Relaxed structures from a DFT study of an adlayer of CH3O on Si-terminated tetragonal MoSi2(112)

They can include metastable forms and reference structures, such as a clean host or a free molecule. Learned potentials proposed many of the starting structures, and made any amorphous part.

A slab (C14H42Mo24O14Si60), relaxed in rev-vdW-DF2 with the first 48 atoms held:
154
Lattice="12.8556 0 0 -3.222 9.6417 0 0 0 25" pbc="T T F"
Si 3.178 3.18 6
Si 9.606 3.18 6
Si -0.039 6.394 6
Si 6.389 6.394 6
Si 3.172 9.608 6
Si 9.6 9.608 6
Si 5.609 2.397 6.673
Si 12.036 2.397 6.673
Si 2.392 5.611 6.673
Si 8.82 5.611 6.673
Si -0.825 8.825 6.673
Si 5.603 8.825 6.673
Mo 1.581 1.583 7.321
Mo 8.009 1.583 7.321
Mo 4.793 4.797 7.321
Mo 11.22 4.797 7.321
Mo 1.576 8.011 7.321
Mo 8.004 8.011 7.321
Si 3.982 0.769 7.968
Si 10.41 0.769 7.968
Si 0.765 3.983 7.968
Si 7.193 3.983 7.968
Si 3.977 7.197 7.968
Si 10.404 7.197 7.968
Si 3.196 3.199 8.641
Si 9.624 3.199 8.641
Si -0.02 6.413 8.641
Si 6.407 6.413 8.641
Si 3.191 9.627 8.641
Si 9.619 9.627 8.641
Mo 5.597 2.385 9.289
Mo 12.024 2.385 9.289
Mo 2.38 5.599 9.289
Mo 8.808 5.599 9.289
Mo -0.836 8.813 9.289
Mo 5.591 8.813 9.289
Si 1.57 1.571 9.937
Si 7.997 1.571 9.937
Si 4.781 4.785 9.937
Si 11.209 4.785 9.937
Si 1.564 7.999 9.937
Si 7.992 7.999 9.937
Si 4 0.787 10.609
Si 10.428 0.787 10.609
Si 0.784 4.001 10.609
Si 7.212 4.001 10.609
Si 3.995 7.215 10.609
Si 10.423 7.215 10.609
Mo 3.172 3.173 11.231
Mo 9.618 3.186 11.22
Mo -0.033 6.393 11.241
Mo 6.396 6.397 11.225
Mo 9.616 9.617 11.244
Mo 3.178 9.629 11.264
Si 12.025 2.399 11.878
Si 5.569 8.826 11.882
Si 2.363 5.545 12.03
Si 8.807 5.582 11.986
Si -0.842 8.741 11.966
Si 5.529 2.428 12.086
Si 1.562 1.579 12.45
Si 4.836 4.813 12.52
Si 1.572 7.996 12.497
Si 8.062 1.602 12.571
Si 11.236 4.821 12.603
Si 8.024 8 12.636
Mo 10.421 0.779 13.086
Mo 4.019 7.206 13.129
Mo 3.932 0.803 13.243
Mo 10.417 7.212 13.214
Mo 0.789 3.977 13.312
Mo 7.281 4.015 13.257
Si 9.655 3.201 13.738
Si 6.36 6.32 13.742
Si 12.759 0.008 13.777
Si 2.99 9.374 13.767
Si 6.121 8.604 14.428
Si 2.276 2.219 14.597
Si 11.861 2.526 14.553
Si -0.552 5.916 14.559
Si -0.789 8.748 14.613
O 3.279 6.125 14.994
O 0.405 7.43 15.039
O 6.73 2.499 15.078
Si 2.099 4.899 15.1
O 9.183 6.508 15.095
Si 5.105 1.873 15.179
Si 8.208 5.114 15.405
H 8.701 2.104 15.6
H 2.25 8.052 15.704
H 7.59 0.729 15.774
C 7.69 1.817 15.896
O 4.405 3.276 15.858
H 9.747 8.283 15.982
O -1.236 5.667 16.057
H 5.042 6.201 16.067
C 4.026 6.597 16.137
C 1.292 7.738 16.126
H 4.064 7.686 16.091
O 6.001 8.56 16.112
O 1.708 2.102 16.154
O 11.453 2.3 16.17
C 9.122 7.42 16.205
O -1.233 9.074 16.216
O 6.97 5.655 16.447
H 8.088 7.744 16.351
O 5.232 0.856 16.518
O 9.143 4.264 16.516
H 9.978 0.799 16.588
O 1.998 4.741 16.734
H 0.889 8.581 16.678
H 1.387 6.864 16.767
H 7.542 2.079 16.948
H -0.071 4.209 16.954
H -0.26 0.804 17.054
C 4.944 3.635 17.131
H 6.039 3.606 17.1
H 3.554 6.298 17.073
H 9.505 6.92 17.107
C 6.424 9.512 17.067
H 3.251 1.189 17.213
C -0.854 4.929 17.194
C 12.092 1.754 17.298
C 2.349 1.785 17.37
H 4.651 4.657 17.364
H -1.172 7.353 17.387
C -1.247 8.441 17.476
H 11.136 4.388 17.574
H -0.023 2.447 17.717
H 7.262 9.099 17.655
H 8.816 0.081 17.766
C 5.692 0.617 17.819
C 8.926 3.867 17.847
C 6.905 6.085 17.796
H 6.271 6.984 17.841
H 3.18 9.409 17.816
H 2.61 2.711 17.892
H 4.577 2.967 17.924
H 1.656 1.222 18.008
H 9.447 2.91 18.018
H -0.491 5.617 17.982
H -2.19 8.686 17.995
H 11.326 1.572 18.071
H 7.862 3.722 18.091
C 2.038 4.984 18.114
H -0.423 8.815 18.112
H 7.886 6.332 18.225
H 6.199 1.482 18.281
H 6.446 5.308 18.432
H 1.769 6.028 18.361
H 4.842 0.346 18.474
H 3.04 4.786 18.524
H 1.32 4.327 18.629
H 9.331 4.61 18.56

A slab (C14H42Mo24O14Si60), relaxed in rev-vdW-DF2 with the first 48 atoms held:
154
Lattice="12.8556 0 0 -3.222 9.6417 0 0 0 25" pbc="T T F"
Si 3.178 3.18 6
Si 9.606 3.18 6
Si -0.039 6.394 6
Si 6.389 6.394 6
Si 3.172 9.608 6
Si 9.6 9.608 6
Si 5.609 2.397 6.673
Si 12.036 2.397 6.673
Si 2.392 5.611 6.673
Si 8.82 5.611 6.673
Si -0.825 8.825 6.673
Si 5.603 8.825 6.673
Mo 1.581 1.583 7.321
Mo 8.009 1.583 7.321
Mo 4.793 4.797 7.321
Mo 11.22 4.797 7.321
Mo 1.576 8.011 7.321
Mo 8.004 8.011 7.321
Si 3.982 0.769 7.968
Si 10.41 0.769 7.968
Si 0.765 3.983 7.968
Si 7.193 3.983 7.968
Si 3.977 7.197 7.968
Si 10.404 7.197 7.968
Si 3.196 3.199 8.641
Si 9.624 3.199 8.641
Si -0.02 6.413 8.641
Si 6.407 6.413 8.641
Si 3.191 9.627 8.641
Si 9.619 9.627 8.641
Mo 5.597 2.385 9.289
Mo 12.024 2.385 9.289
Mo 2.38 5.599 9.289
Mo 8.808 5.599 9.289
Mo -0.836 8.813 9.289
Mo 5.591 8.813 9.289
Si 1.57 1.571 9.937
Si 7.997 1.571 9.937
Si 4.781 4.785 9.937
Si 11.209 4.785 9.937
Si 1.564 7.999 9.937
Si 7.992 7.999 9.937
Si 4 0.787 10.609
Si 10.428 0.787 10.609
Si 0.784 4.001 10.609
Si 7.212 4.001 10.609
Si 3.995 7.215 10.609
Si 10.423 7.215 10.609
Mo 3.182 3.184 11.216
Mo 9.607 3.192 11.246
Mo -0.033 6.393 11.225
Mo 6.4 6.396 11.223
Mo 9.605 9.615 11.225
Mo 3.186 9.626 11.252
Si 5.597 8.835 11.84
Si 12.033 2.421 11.869
Si -0.822 8.717 11.946
Si 8.811 5.585 12.003
Si 5.535 2.42 12.075
Si 2.36 5.568 12.088
Si 1.58 1.626 12.518
Si 4.846 4.819 12.541
Si 8.033 1.614 12.643
Si 11.24 4.824 12.597
Si 1.607 8.029 12.56
Si 8.012 7.998 12.661
Mo 10.432 0.787 13.079
Mo 4.059 7.223 13.142
Mo 3.907 0.776 13.174
Mo 0.785 3.982 13.245
Mo 10.413 7.222 13.193
Mo 7.282 4.037 13.298
Si 12.747 0.053 13.717
Si 6.37 6.363 13.746
Si 9.681 3.163 13.793
Si 3.254 9.471 13.757
Si 5.925 8.744 14.399
Si -0.791 2.431 14.515
Si -0.577 5.953 14.507
Si -1.138 9.099 14.525
Si 2.588 2.549 14.587
Si 5.293 1.406 15.018
O 0.907 6.826 15.046
O 6.479 2.659 15.141
Si 2.026 5.265 15.145
O 3.342 6.407 15.061
O 9.182 6.671 15.224
O 3.402 3.937 15.339
Si 8.212 5.258 15.495
H 2.269 8.213 15.657
H 8.4 2.663 15.931
O -1.124 5.262 15.936
H 9.339 8.646 15.884
H 0.631 8.719 15.889
O 2.203 1.719 16.005
C 1.282 7.864 15.962
H 7.52 1.141 16.126
O 12.076 1.944 16.122
C 7.422 2.234 16.147
C 8.822 7.723 16.146
H 7.744 7.88 16.108
O -1.394 8.586 16.114
O 5.855 8.879 16.09
H 5.271 4.34 16.161
H 5.039 6.536 16.202
C 4.003 6.862 16.248
H 9.931 1.123 16.282
H 3.975 7.953 16.28
O 6.883 5.751 16.449
C 4.309 3.928 16.471
O 5.003 0.948 16.6
O 9.117 4.548 16.742
H 4.417 2.906 16.843
O 1.673 5.204 16.788
C 9.699 0.233 16.879
H 10.715 3.258 16.949
H 1.306 7.483 16.987
H 7.075 2.566 17.133
H 1.324 3.265 17.06
H 3.516 6.478 17.148
C 1.77 2.288 17.228
C 11.573 2.647 17.24
C -1.261 5.87 17.195
H -2.123 6.542 17.23
H 9.124 7.453 17.172
H 3.877 4.535 17.264
H 7.423 9.502 17.307
C -1.149 9.009 17.437
H 2.819 0.167 17.482
H -0.36 6.433 17.458
H 3.333 9.591 17.596
H 9.022 0.499 17.711
H 1.024 1.638 17.691
H -0.52 3.313 17.667
H 6.269 7.263 17.712
C 5.625 0.511 17.788
C 6.742 6.271 17.767
H 2.628 2.385 17.922
H -2.091 9.36 17.89
H 11.293 1.914 18.017
H -1.403 5.088 17.957
H -0.792 8.157 18.035
C 8.789 4.154 18.054
H 9.171 3.137 18.246
C 1.758 5.305 18.174
H 7.708 4.141 18.25
H 7.699 6.375 18.297
H 1.702 9.492 18.325
H 5.861 1.365 18.449
H 6.087 5.602 18.354
H 1.713 6.359 18.515
H 0.912 4.774 18.644
H 2.684 4.861 18.588
H 9.267 4.835 18.783

A slab (C14H42Mo24O14Si60), relaxed in rev-vdW-DF2 with the first 48 atoms held:
154
Lattice="12.8556 0 0 -3.222 9.6417 0 0 0 25" pbc="T T F"
Si 3.178 3.18 6
Si 9.606 3.18 6
Si -0.039 6.394 6
Si 6.389 6.394 6
Si 3.172 9.608 6
Si 9.6 9.608 6
Si 5.609 2.397 6.673
Si 12.036 2.397 6.673
Si 2.392 5.611 6.673
Si 8.82 5.611 6.673
Si -0.825 8.825 6.673
Si 5.603 8.825 6.673
Mo 1.581 1.583 7.321
Mo 8.009 1.583 7.321
Mo 4.793 4.797 7.321
Mo 11.22 4.797 7.321
Mo 1.576 8.011 7.321
Mo 8.004 8.011 7.321
Si 3.982 0.769 7.968
Si 10.41 0.769 7.968
Si 0.765 3.983 7.968
Si 7.193 3.983 7.968
Si 3.977 7.197 7.968
Si 10.404 7.197 7.968
Si 3.196 3.199 8.641
Si 9.624 3.199 8.641
Si -0.02 6.413 8.641
Si 6.407 6.413 8.641
Si 3.191 9.627 8.641
Si 9.619 9.627 8.641
Mo 5.597 2.385 9.289
Mo 12.024 2.385 9.289
Mo 2.38 5.599 9.289
Mo 8.808 5.599 9.289
Mo -0.836 8.813 9.289
Mo 5.591 8.813 9.289
Si 1.57 1.571 9.937
Si 7.997 1.571 9.937
Si 4.781 4.785 9.937
Si 11.209 4.785 9.937
Si 1.564 7.999 9.937
Si 7.992 7.999 9.937
Si 4 0.787 10.609
Si 10.428 0.787 10.609
Si 0.784 4.001 10.609
Si 7.212 4.001 10.609
Si 3.995 7.215 10.609
Si 10.423 7.215 10.609
Mo 3.177 3.183 11.222
Mo 9.611 3.185 11.238
Mo -0.035 6.392 11.233
Mo 6.399 6.398 11.226
Mo 9.608 9.617 11.218
Mo 3.184 9.628 11.254
Si 5.594 8.83 11.843
Si 12.035 2.418 11.869
Si 8.813 5.575 11.992
Si -0.832 8.733 11.954
Si 5.534 2.418 12.072
Si 2.361 5.564 12.062
Si 4.844 4.813 12.536
Si 1.609 8.041 12.53
Si 1.584 1.627 12.552
Si 8.04 1.614 12.624
Si 11.238 4.817 12.624
Si 8.004 8.002 12.655
Mo 10.43 0.783 13.082
Mo 4.034 7.213 13.132
Mo 3.905 0.783 13.191
Mo 10.41 7.224 13.186
Mo 0.793 4 13.28
Mo 7.281 4.026 13.277
Si 12.786 0.001 13.696
Si 9.697 3.161 13.783
Si 6.348 6.35 13.752
Si 3.259 9.45 13.759
Si 5.908 8.746 14.416
Si -0.748 2.35 14.495
Si -0.53 5.939 14.524
Si -0.883 8.781 14.575
Si 2.631 2.412 14.684
Si 5.34 1.383 15.006
O 3.135 6.406 15.043
O 0.361 7.476 15.021
O 6.53 2.64 15.098
Si 2.145 4.986 15.127
O 9.193 6.647 15.171
O 3.539 3.893 15.331
Si 8.264 5.209 15.443
H 2.026 8.434 15.716
H 9.271 8.626 15.805
H 8.463 2.616 15.868
H 5.405 4.512 15.983
O -1.04 5.364 15.997
H 7.691 7.826 15.995
H 7.552 1.124 16.106
O 12.025 1.868 16.099
C 7.476 2.219 16.102
H 4.894 6.574 16.127
C 8.77 7.696 16.068
C 1.158 7.914 16.129
O -1.505 8.679 16.128
O 5.806 8.864 16.113
O 2.145 1.839 16.182
C 3.855 6.899 16.188
H 3.833 7.989 16.162
H 10.005 1.053 16.408
C 4.518 4.044 16.401
O 6.953 5.707 16.426
O 5.063 1.036 16.62
O 9.213 4.484 16.647
O 1.628 5.018 16.727
H 1.459 7.061 16.718
H 0.572 8.613 16.728
H 4.75 3.067 16.823
C 9.679 0.162 16.958
H 7.146 2.582 17.083
H 3.405 6.561 17.127
H 9.04 7.44 17.102
C -0.813 2.722 17.23
H 0.05 3.398 17.194
H 4.087 4.669 17.184
C -1.257 5.965 17.244
H 11.135 3.33 17.253
H 10.576 6.349 17.323
H 0.716 0.321 17.39
H -0.561 6.789 17.443
C -1.766 9.15 17.411
H 7.353 9.354 17.42
C 2.428 2.232 17.508
H 3.364 9.552 17.521
H 2.659 3.288 17.578
H 6.287 7.166 17.717
H 8.982 0.444 17.767
C 5.7 0.519 17.767
C 6.793 6.188 17.751
H 3.283 1.664 17.905
H -0.852 9.501 17.917
C 8.935 4.068 17.963
H -1.121 5.201 18.03
H -2.171 8.323 18.019
H 1.554 2.038 18.144
H 12.091 2.086 18.133
H 9.293 3.034 18.113
C 1.731 5.256 18.11
H 7.864 4.083 18.211
H 6.16 5.486 18.325
H 7.744 6.31 18.29
H 1.762 9.523 18.315
H 6.014 1.334 18.444
H 1.426 6.285 18.371
H 2.752 5.102 18.506
H 1.058 4.569 18.647
H 9.465 4.716 18.686

A slab (C15H45Mo24O15Si60), relaxed in rev-vdW-DF2 with the first 48 atoms held:
159
Lattice="12.8556 0 0 -3.222 9.6417 0 0 0 25" pbc="T T F"
Si 3.178 3.18 6
Si 9.606 3.18 6
Si -0.039 6.394 6
Si 6.389 6.394 6
Si 3.172 9.608 6
Si 9.6 9.608 6
Si 5.609 2.397 6.673
Si 12.036 2.397 6.673
Si 2.392 5.611 6.673
Si 8.82 5.611 6.673
Si -0.825 8.825 6.673
Si 5.603 8.825 6.673
Mo 1.581 1.583 7.321
Mo 8.009 1.583 7.321
Mo 4.793 4.797 7.321
Mo 11.22 4.797 7.321
Mo 1.576 8.011 7.321
Mo 8.004 8.011 7.321
Si 3.982 0.769 7.968
Si 10.41 0.769 7.968
Si 0.765 3.983 7.968
Si 7.193 3.983 7.968
Si 3.977 7.197 7.968
Si 10.404 7.197 7.968
Si 3.196 3.199 8.641
Si 9.624 3.199 8.641
Si -0.02 6.413 8.641
Si 6.407 6.413 8.641
Si 3.191 9.627 8.641
Si 9.619 9.627 8.641
Mo 5.597 2.385 9.289
Mo 12.024 2.385 9.289
Mo 2.38 5.599 9.289
Mo 8.808 5.599 9.289
Mo -0.836 8.813 9.289
Mo 5.591 8.813 9.289
Si 1.57 1.571 9.937
Si 7.997 1.571 9.937
Si 4.781 4.785 9.937
Si 11.209 4.785 9.937
Si 1.564 7.999 9.937
Si 7.992 7.999 9.937
Si 4 0.787 10.609
Si 10.428 0.787 10.609
Si 0.784 4.001 10.609
Si 7.212 4.001 10.609
Si 3.995 7.215 10.609
Si 10.423 7.215 10.609
Mo 9.623 3.197 11.244
Mo 6.417 0.002 11.323
Mo 3.19 3.196 11.303
Mo -0.025 6.398 11.341
Mo 6.402 6.423 11.299
Mo 9.621 9.598 11.304
Si -0.779 2.405 11.922
Si 8.788 5.608 11.936
Si 5.624 2.401 11.976
Si 2.378 5.614 11.978
Si 5.587 8.892 11.969
Si -0.894 8.791 12.08
Si 4.874 4.805 12.519
Si 8.033 8.001 12.489
Si 1.613 1.58 12.558
Si 8.091 1.642 12.62
Si -1.523 4.798 12.563
Si 1.635 8.044 12.577
Mo 3.997 0.776 13.134
Mo 10.494 0.858 13.106
Mo 3.998 7.228 13.102
Mo 0.802 3.937 13.19
Mo 7.242 4.004 13.18
Mo 10.349 7.167 13.308
Si 9.565 3.905 13.748
Si 3.128 3.543 13.805
Si 6.278 6.844 13.847
Si -0.173 6.792 13.916
Si 9.434 9.379 13.943
Si 6.325 0.474 13.957
O 10.325 2.547 14.517
O 3.82 2.261 14.692
O 6.822 5.473 14.718
O 3.841 8.714 14.672
O 0.495 5.478 14.797
Si 3.826 5.526 14.76
Si 6.945 8.886 14.808
Si 0.601 8.783 14.886
Si 6.991 2.441 15.202
Si 0.63 2.614 15.171
O 0.356 0.945 15.517
H 1.995 6.58 15.689
C 10.636 2.636 15.888
C 3.473 2.024 16.038
H 11.618 3.128 16.001
C 1.209 5.861 15.966
Si 10.493 6.838 15.988
H 5.028 7.763 16.028
C 4.154 8.427 16.021
H 2.6 1.348 16.09
C 7.248 5.58 16.061
H 8.08 4.88 16.218
H 7.613 6.596 16.222
H 10.617 1.635 16.316
O 8.144 1.719 16.253
O 5.937 3.094 16.357
H 9.932 3.311 16.388
H 1.643 4.974 16.42
O 4.107 5.251 16.407
O 1.29 8.664 16.424
H 4.321 1.546 16.509
H 3.28 2.983 16.529
O -1.77 5.353 16.547
H 3.318 7.898 16.475
O 7.05 9.168 16.453
H 4.386 9.355 16.55
O -1.266 8.011 16.596
O 0.877 3.154 16.727
H 6.414 5.336 16.727
H 0.528 6.366 16.658
C 0.1 0.527 16.885
H 9.344 9.154 16.868
H 5.808 0.485 17.149
O 9.306 7.114 17.231
H 12.222 1.198 17.348
H 1.037 0.556 17.44
C 1.829 9.403 17.488
C 8.384 1.963 17.619
H 6.503 7.547 17.647
C 5.717 3.136 17.742
C 3.857 5.859 17.652
H 2.886 6.383 17.681
C 6.743 8.617 17.708
C -1.321 5.005 17.844
H 9.425 1.7 17.861
H 8.234 3.018 17.907
H 4.652 3.332 17.931
H -0.227 4.968 17.871
H 4.645 6.582 17.924
C -1.003 8.156 17.98
H 4.278 0.307 18.053
C 1.288 2.985 18.058
H 11.157 3.997 18.104
H 9.127 5.21 18.097
H 5.878 9.138 18.149
H 2.087 2.232 18.161
H 6.291 3.953 18.219
H 2.317 8.704 18.193
H -0.71 9.194 18.19
H 7.738 1.337 18.263
H 5.972 2.202 18.265
C 8.899 6.271 18.283
H -0.171 7.508 18.308
H 1.677 3.946 18.438
H 3.838 5.078 18.43
H 7.812 6.348 18.442
H 7.61 8.739 18.378
H -1.653 5.695 18.63
H -1.897 7.935 18.584
H 0.441 2.681 18.695
H 9.387 6.562 19.235

A slab (C15H45Mo24O15Si60), relaxed in rev-vdW-DF2 with the first 48 atoms held:
159
Lattice="12.8556 0 0 -3.222 9.6417 0 0 0 25" pbc="T T F"
Si 3.178 3.18 6
Si 9.606 3.18 6
Si -0.039 6.394 6
Si 6.389 6.394 6
Si 3.172 9.608 6
Si 9.6 9.608 6
Si 5.609 2.397 6.673
Si 12.036 2.397 6.673
Si 2.392 5.611 6.673
Si 8.82 5.611 6.673
Si -0.825 8.825 6.673
Si 5.603 8.825 6.673
Mo 1.581 1.583 7.321
Mo 8.009 1.583 7.321
Mo 4.793 4.797 7.321
Mo 11.22 4.797 7.321
Mo 1.576 8.011 7.321
Mo 8.004 8.011 7.321
Si 3.982 0.769 7.968
Si 10.41 0.769 7.968
Si 0.765 3.983 7.968
Si 7.193 3.983 7.968
Si 3.977 7.197 7.968
Si 10.404 7.197 7.968
Si 3.196 3.199 8.641
Si 9.624 3.199 8.641
Si -0.02 6.413 8.641
Si 6.407 6.413 8.641
Si 3.191 9.627 8.641
Si 9.619 9.627 8.641
Mo 5.597 2.385 9.289
Mo 12.024 2.385 9.289
Mo 2.38 5.599 9.289
Mo 8.808 5.599 9.289
Mo -0.836 8.813 9.289
Mo 5.591 8.813 9.289
Si 1.57 1.571 9.937
Si 7.997 1.571 9.937
Si 4.781 4.785 9.937
Si 11.209 4.785 9.937
Si 1.564 7.999 9.937
Si 7.992 7.999 9.937
Si 4 0.787 10.609
Si 10.428 0.787 10.609
Si 0.784 4.001 10.609
Si 7.212 4.001 10.609
Si 3.995 7.215 10.609
Si 10.423 7.215 10.609
Mo 9.607 3.186 11.221
Mo 6.42 0.006 11.325
Mo 3.204 3.208 11.283
Mo -0.02 6.411 11.336
Mo 6.403 6.408 11.309
Mo 9.628 9.618 11.286
Si -0.775 2.395 11.899
Si 2.384 5.629 11.949
Si 5.62 2.404 12.011
Si 8.801 5.566 11.993
Si -0.858 8.842 12.028
Si 5.589 8.897 11.95
Si 8.037 7.997 12.45
Si 1.609 1.617 12.548
Si -1.608 4.832 12.604
Si 4.871 4.795 12.581
Si 1.629 8.075 12.612
Si 8.094 1.63 12.714
Mo 10.5 0.841 13.098
Mo 0.745 3.961 13.134
Mo 4.006 7.23 13.105
Mo 3.97 0.785 13.151
Mo 10.369 7.212 13.169
Mo 7.247 3.986 13.271
Si 9.597 3.495 13.696
Si 3.042 3.538 13.779
Si 6.308 6.796 13.846
Si -0.152 6.864 13.908
Si 9.46 9.386 13.895
Si 6.266 0.488 14.014
O 3.878 8.735 14.631
O 3.678 2.273 14.724
O 0.477 5.493 14.731
O 10.861 2.404 14.831
Si 3.631 5.563 14.758
O 7.053 5.57 14.802
Si 6.955 8.841 14.769
Si -0.173 2.685 14.99
Si 0.385 8.844 15.084
O 0.178 0.965 15.311
Si 6.654 2.491 15.374
Si 10.029 6.401 15.425
H 2.086 1.6 15.828
H 9.416 1.372 15.872
C 3.031 2.119 15.979
C 10.098 2.193 16.047
H 5.143 7.872 15.984
C 4.198 8.428 15.973
C 0.851 5.644 16.098
H 9.537 3.11 16.23
O 10.656 5.062 16.233
C 6.899 5.605 16.224
H 1.362 6.607 16.222
O 1.633 8.68 16.254
O -0.848 8.873 16.279
H 2.881 3.115 16.416
O 5.458 3.162 16.375
H 1.517 4.825 16.365
O 3.739 5.299 16.423
H 3.421 7.792 16.38
O 7.169 8.918 16.433
H 5.915 5.227 16.502
H 4.269 9.355 16.544
H 3.672 1.529 16.633
O -0.155 3.154 16.589
H 7.046 6.637 16.558
H 9.685 9.024 16.596
C 0.097 0.461 16.678
O 7.548 1.787 16.69
H 7.683 4.968 16.661
H -0.043 5.614 16.728
O 9.266 7.162 16.698
H 10.783 1.997 16.87
H 5.748 0.62 17.242
H 0.995 0.766 17.218
H 12.056 0.845 17.161
H -1.369 7.199 17.375
C 1.847 9.419 17.432
C -0.817 8.141 17.478
H 8.894 0.074 17.635
C 10.547 4.78 17.621
C 3.589 5.927 17.673
H 2.723 6.608 17.703
C 6.558 9.076 17.684
H 1.469 2.739 17.845
C 5.212 3.177 17.756
H 10.887 3.758 17.797
H 0.194 7.873 17.813
H 4.14 0.168 17.881
C 7.944 2.32 17.937
C 0.444 3.139 17.855
H 4.133 3.286 17.933
H 7.727 3.394 18.044
H 9.512 4.865 17.98
H 4.493 6.499 17.952
H 9.026 2.185 18.096
C 9.042 7.253 18.085
H 6.26 8.101 18.114
H 5.709 4.039 18.243
H -1.666 5.447 18.22
H 2.325 8.767 18.191
H 5.536 2.264 18.271
H 0.486 4.166 18.258
H 8.862 8.305 18.344
H -1.302 8.73 18.282
H 3.43 5.15 18.44
H 8.15 6.67 18.376
H 7.275 9.545 18.384
H -0.152 2.527 18.558
H 9.892 6.913 18.689
H 7.433 1.787 18.76

A slab (C15H45Mo24O15Si60), relaxed in rev-vdW-DF2 with the first 48 atoms held:
159
Lattice="12.8556 0 0 -3.222 9.6417 0 0 0 25" pbc="T T F"
Si 3.178 3.18 6
Si 9.606 3.18 6
Si -0.039 6.394 6
Si 6.389 6.394 6
Si 3.172 9.608 6
Si 9.6 9.608 6
Si 5.609 2.397 6.673
Si 12.036 2.397 6.673
Si 2.392 5.611 6.673
Si 8.82 5.611 6.673
Si -0.825 8.825 6.673
Si 5.603 8.825 6.673
Mo 1.581 1.583 7.321
Mo 8.009 1.583 7.321
Mo 4.793 4.797 7.321
Mo 11.22 4.797 7.321
Mo 1.576 8.011 7.321
Mo 8.004 8.011 7.321
Si 3.982 0.769 7.968
Si 10.41 0.769 7.968
Si 0.765 3.983 7.968
Si 7.193 3.983 7.968
Si 3.977 7.197 7.968
Si 10.404 7.197 7.968
Si 3.196 3.199 8.641
Si 9.624 3.199 8.641
Si -0.02 6.413 8.641
Si 6.407 6.413 8.641
Si 3.191 9.627 8.641
Si 9.619 9.627 8.641
Mo 5.597 2.385 9.289
Mo 12.024 2.385 9.289
Mo 2.38 5.599 9.289
Mo 8.808 5.599 9.289
Mo -0.836 8.813 9.289
Mo 5.591 8.813 9.289
Si 1.57 1.571 9.937
Si 7.997 1.571 9.937
Si 4.781 4.785 9.937
Si 11.209 4.785 9.937
Si 1.564 7.999 9.937
Si 7.992 7.999 9.937
Si 4 0.787 10.609
Si 10.428 0.787 10.609
Si 0.784 4.001 10.609
Si 7.212 4.001 10.609
Si 3.995 7.215 10.609
Si 10.423 7.215 10.609
Mo 3.177 3.196 11.23
Mo 9.606 9.625 11.232
Mo 9.642 3.218 11.339
Mo -0.011 6.387 11.251
Mo 6.398 6.43 11.265
Mo 3.19 9.608 11.277
Si -0.797 8.839 11.86
Si 12.04 2.381 11.963
Si 5.545 2.465 11.965
Si 2.441 5.556 12.033
Si 8.83 5.665 11.976
Si 5.608 8.801 11.99
Si 1.631 1.593 12.521
Si 8.076 1.61 12.545
Si -1.545 4.79 12.647
Si 4.814 4.851 12.567
Si 1.608 8.034 12.633
Si 7.999 7.999 12.602
Mo 3.962 0.766 13.098
Mo 7.19 4.075 13.076
Mo 10.44 0.749 13.195
Mo 0.838 3.899 13.212
Mo 4.028 7.174 13.237
Mo -2.364 7.328 13.165
Si 6.333 0.368 13.727
Si -0.086 6.658 13.713
Si 9.5 9.548 13.742
Si 6.394 6.343 13.922
Si 9.503 3.792 14.003
Si -0.842 9.092 14.625
O 10.095 2.274 14.696
Si 6.78 2.461 14.73
O 0.651 5.507 14.72
O 3.708 8.73 14.696
O 3.803 2.18 14.811
Si 0.355 2.03 14.857
Si 2.711 3.517 14.987
Si 6.883 8.683 15.147
Si 9.712 6.068 15.186
Si 3.716 5.632 15.36
O 1.497 0.708 15.734
H 4.875 0.811 15.892
H -0.844 4.679 15.865
O 8.181 5.969 15.913
O -0.118 8.299 15.95
H 2.069 8.373 15.879
C 0.09 5.227 16.017
C 3.105 8.695 15.999
C 4.184 1.621 16.082
C 9.883 1.957 16.073
H 8.874 1.575 16.202
O 8.241 8.662 16.174
O 6.948 2.041 16.343
O -0.447 2.424 16.254
H 6.413 0.05 16.437
H 10.624 1.212 16.364
O 5.708 8.756 16.367
H 6.95 4.464 16.472
H 0.808 4.608 16.545
O 4.915 5.111 16.477
O 2.565 6.141 16.527
H -0.081 6.172 16.518
H 3.304 1.236 16.583
O 2.22 3.227 16.614
H 8.671 4.065 16.6
O 10.576 6.311 16.631
H 3.666 7.998 16.607
H 4.645 2.403 16.686
H 10.038 2.858 16.685
C 7.931 4.862 16.744
H -2.165 8.721 16.925
C 1.004 0.167 16.976
H -0.031 0.453 17.09
H 6.317 6.494 17.084
C 0.165 8.379 17.328
C 5.415 6.006 17.457
H 1.102 7.857 17.507
C 8.301 8.214 17.523
C -0.406 2.627 17.641
C 6.75 2.378 17.693
H 4.705 6.798 17.711
H 9.245 7.689 17.673
C 5.634 9.242 17.685
H 0.29 9.411 17.691
H 7.864 0.046 17.848
H 1.603 0.547 17.815
H 6.116 3.268 17.815
H 10.4 4.577 17.8
H 7.941 5.153 17.81
H 7.492 7.527 17.782
H 9.611 0.367 17.918
C 2.756 3.211 17.918
H -0.487 3.699 17.866
C 10.597 5.657 17.878
C 2.52 6.196 17.925
H -0.625 7.898 17.928
H 3.739 3.702 17.972
H 11.59 2.115 18.116
H 0.509 2.256 18.109
H 6.26 1.53 18.209
H 7.723 2.562 18.183
H 8.26 9.071 18.219
H 2.875 2.174 18.284
H -1.259 5.785 18.334
H 1.509 5.91 18.27
H 2.717 7.227 18.292
H 5.649 5.446 18.382
H 3.243 5.543 18.424
H 5.757 8.431 18.424
H 2.064 3.723 18.604
H 9.854 6.083 18.578
